Relaxed structures from a DFT study of a free-standing (110) film of 10 cation layers cut from rock salt (Fm-3m) MgO; 2×2 cell, with 2 × (O replaced by 2 F) on each face per 50 Å² cell

They can include metastable forms, forms that only their symmetry keeps from distorting, and reference structures, such as a clean host or a free molecule. Many lattices were held, and may come from another functional. Learned potentials proposed many of the starting structures, and made any amorphous part.

A film (8 F, 40 Mg and 36 O atoms), relaxed in r2SCAN+rVV10:
84
Lattice="5.9211 0 0 0 8.3737 0 0 0 29.9" pbc="T T F"
F 2.935 2.096 6.998
F 5.895 6.283 6.998
Mg 1.563 1.929 8.275
Mg 4.31 2.262 8.273
Mg 4.523 6.116 8.275
Mg 1.349 6.448 8.273
O 1.457 0.002 8.444
F 4.417 0.005 8.441
F 1.457 4.192 8.441
O 4.418 4.189 8.444
O 5.899 2.096 9.654
O 2.938 6.283 9.654
Mg 0.005 0.017 9.77
O 2.937 2.096 9.793
Mg 2.966 4.204 9.77
Mg 5.87 4.174 9.77
O 5.898 6.282 9.793
Mg 2.909 8.361 9.77
O 4.419 0.002 11.237
Mg 1.467 2.096 11.243
Mg 4.411 2.095 11.243
O 1.459 4.189 11.237
Mg 1.45 6.282 11.243
Mg 4.427 6.283 11.243
O 1.459 0.002 11.29
O 4.419 4.189 11.29
Mg 2.939 0.005 12.732
Mg 5.902 0 12.732
O 2.94 2.096 12.733
O 5.901 2.096 12.71
Mg 2.941 4.187 12.732
Mg 5.899 4.191 12.732
O 2.94 6.283 12.71
O 5.9 6.283 12.733
O 1.461 0.003 14.217
O 4.421 0.003 14.212
Mg 1.462 2.094 14.208
Mg 4.42 2.098 14.207
O 1.461 4.19 14.212
O 4.421 4.189 14.217
Mg 1.459 6.285 14.207
Mg 4.423 6.281 14.208
Mg 2.94 0.005 15.693
Mg 5.903 0.001 15.693
O 2.941 2.096 15.683
O 5.902 2.096 15.689
Mg 2.943 4.188 15.693
Mg 5.9 4.191 15.693
O 2.941 6.283 15.689
O 5.902 6.283 15.683
O 1.46 0.003 17.168
O 4.421 0.003 17.191
Mg 1.462 2.094 17.168
Mg 4.42 2.099 17.168
O 1.461 4.19 17.191
O 4.421 4.19 17.168
Mg 1.459 6.286 17.168
Mg 4.423 6.281 17.168
O 2.941 2.097 18.61
O 5.901 6.283 18.61
Mg 2.932 0.003 18.658
Mg 5.909 0.004 18.658
O 5.901 2.097 18.664
Mg 2.949 4.19 18.658
Mg 5.893 4.19 18.657
O 2.941 6.284 18.664
O 1.46 0.003 20.107
Mg 1.488 2.112 20.13
Mg 4.392 2.082 20.13
O 4.421 4.19 20.107
Mg 1.432 6.269 20.13
Mg 4.449 6.299 20.13
O 4.421 0.004 20.246
O 1.461 4.191 20.246
O 2.94 2.097 21.457
F 5.901 2.099 21.459
F 2.94 6.286 21.459
O 5.901 6.284 21.457
Mg 2.834 0.17 21.626
Mg 3.047 4.024 21.627
Mg 5.794 4.356 21.626
Mg 0.087 8.21 21.627
F 1.46 0.005 22.902
F 4.421 4.192 22.902

A film (8 F, 40 Mg and 36 O atoms), relaxed in r2SCAN+rVV10:
84
Lattice="5.9211 0 0 0 8.3737 0 0 0 29.9" pbc="T T F"
F 2.965 2.093 7
F 0.004 6.28 7
Mg 4.339 1.927 8.275
Mg 1.592 2.259 8.276
Mg 1.378 6.113 8.275
Mg 4.553 6.446 8.276
F 1.486 -0.001 8.442
O 4.446 0 8.446
O 1.486 4.186 8.445
F 4.446 4.186 8.443
O 0.005 2.093 9.656
O 2.966 6.28 9.656
Mg 5.898 0.015 9.772
O 2.966 2.093 9.795
Mg 0.034 4.171 9.772
Mg 2.938 4.202 9.772
O 0.006 6.28 9.795
Mg 2.995 8.358 9.772
O 1.486 -0.001 11.238
Mg 1.495 2.092 11.245
Mg 4.439 2.093 11.244
O 4.447 4.186 11.239
Mg 1.478 6.28 11.244
Mg 4.455 6.279 11.245
O 4.447 -0.001 11.293
O 1.486 4.186 11.293
Mg 2.968 0.002 12.735
O 0.006 2.093 12.711
O 2.968 2.093 12.735
Mg 0.008 4.189 12.735
Mg 2.965 4.184 12.735
O 0.006 6.28 12.735
O 2.967 6.28 12.711
Mg 0.005 8.371 12.735
O 1.487 -0.001 14.209
O 4.448 -0.001 14.224
Mg 1.489 2.094 14.209
Mg 4.446 2.091 14.209
O 1.487 4.186 14.22
O 4.448 4.186 14.213
Mg 1.486 6.278 14.208
Mg 4.449 6.281 14.209
Mg 2.968 0.001 15.696
O 0.007 2.093 15.691
O 2.97 2.093 15.686
Mg 0.009 4.188 15.696
Mg 2.967 4.184 15.696
O 0.006 6.28 15.686
O 2.97 6.28 15.691
Mg 0.008 8.371 15.696
O 1.489 -0.001 17.171
O 4.45 -0.001 17.193
Mg 1.491 2.093 17.168
Mg 4.449 2.093 17.173
O 1.489 4.186 17.174
O 4.45 4.186 17.191
Mg 1.487 6.279 17.168
Mg 4.451 6.28 17.173
O 2.979 2.093 18.614
O 0.003 6.28 18.614
Mg 0.01 0 18.662
O 0.006 2.093 18.667
Mg 0.01 4.186 18.662
Mg 2.972 4.187 18.661
O 2.977 6.28 18.666
Mg 2.972 8.373 18.661
O 1.493 -0.001 20.109
Mg 1.531 2.093 20.116
Mg 4.436 2.093 20.15
O 1.493 4.186 20.109
Mg 1.454 6.28 20.116
O 4.454 -0.001 20.248
O 4.454 4.186 20.248
Mg 4.471 6.28 20.15
F 0.024 2.092 21.462
O 3.003 2.093 21.463
F 2.963 6.28 21.461
O 5.905 6.28 21.464
Mg 2.871 0.166 21.629
Mg 2.87 4.019 21.629
Mg 0.118 4.353 21.631
Mg 0.119 8.206 21.631
F 1.495 4.186 22.9
F 1.496 8.372 22.9

A film (8 F, 40 Mg and 36 O atoms), relaxed in r2SCAN+rVV10:
84
Lattice="5.9211 0 0 0 8.3737 0 0 0 29.9" pbc="T T F"
F 2.959 2.091 7.002
F 2.96 6.28 7.003
Mg 4.337 1.926 8.272
Mg 1.585 2.259 8.273
Mg 1.585 6.112 8.274
Mg 4.337 6.446 8.272
O 1.452 4.186 8.439
F 4.431 4.184 8.44
F 1.492 8.372 8.441
O 4.471 8.373 8.439
O 0.001 2.092 9.655
O 0.001 6.279 9.655
O 2.962 2.092 9.794
Mg 0.018 4.186 9.753
Mg 2.923 4.186 9.787
O 2.962 6.279 9.794
Mg 3 8.373 9.787
Mg 5.905 8.373 9.753
Mg 1.481 2.092 11.241
Mg 4.443 2.093 11.241
O 4.448 4.186 11.236
Mg 1.481 6.28 11.241
Mg 4.443 6.279 11.241
O 1.477 8.373 11.235
O 1.474 4.186 11.289
O 4.45 8.373 11.29
Mg 2.965 -0.001 12.734
O 0.002 2.093 12.712
O 2.963 2.093 12.729
Mg 0.003 4.186 12.73
Mg 2.961 4.186 12.735
O 0.002 6.279 12.709
O 2.963 6.279 12.731
Mg 0.002 8.373 12.73
O 1.482 -0.001 14.207
O 4.445 -0.001 14.221
Mg 1.484 2.094 14.205
Mg 4.442 2.091 14.206
O 1.482 4.186 14.217
O 4.445 4.186 14.211
Mg 1.484 6.278 14.205
Mg 4.443 6.281 14.206
Mg 2.963 0.001 15.694
O 0.002 2.093 15.689
O 2.965 2.093 15.682
Mg 0.005 4.188 15.693
Mg 2.962 4.185 15.694
O 0.002 6.28 15.678
O 2.965 6.28 15.693
Mg 0.004 8.372 15.693
O 1.484 -0.001 17.168
O 4.446 -0.001 17.19
Mg 1.486 2.093 17.165
Mg 4.444 2.093 17.17
O 1.484 4.186 17.171
O 4.446 4.186 17.188
Mg 1.482 6.28 17.165
Mg 4.445 6.28 17.17
O 2.974 2.093 18.61
O 5.919 6.28 18.61
Mg 0.005 0 18.658
O 0 2.093 18.663
Mg 0.005 4.186 18.658
Mg 2.967 4.187 18.658
O 2.971 6.28 18.664
Mg 2.967 8.373 18.658
O 1.487 0 20.106
Mg 1.526 2.093 20.113
Mg 4.431 2.093 20.147
O 1.487 4.186 20.106
Mg 1.448 6.28 20.112
Mg 4.465 6.28 20.147
O 4.448 0 20.245
O 4.448 4.187 20.244
F 0.019 2.096 21.459
O 2.997 2.093 21.46
F 2.957 6.282 21.458
O 5.899 6.279 21.46
Mg 2.864 0.166 21.626
Mg 2.865 4.019 21.626
Mg 0.113 4.352 21.628
Mg 0.113 8.205 21.628
F 1.489 0 22.897
F 1.491 4.188 22.898
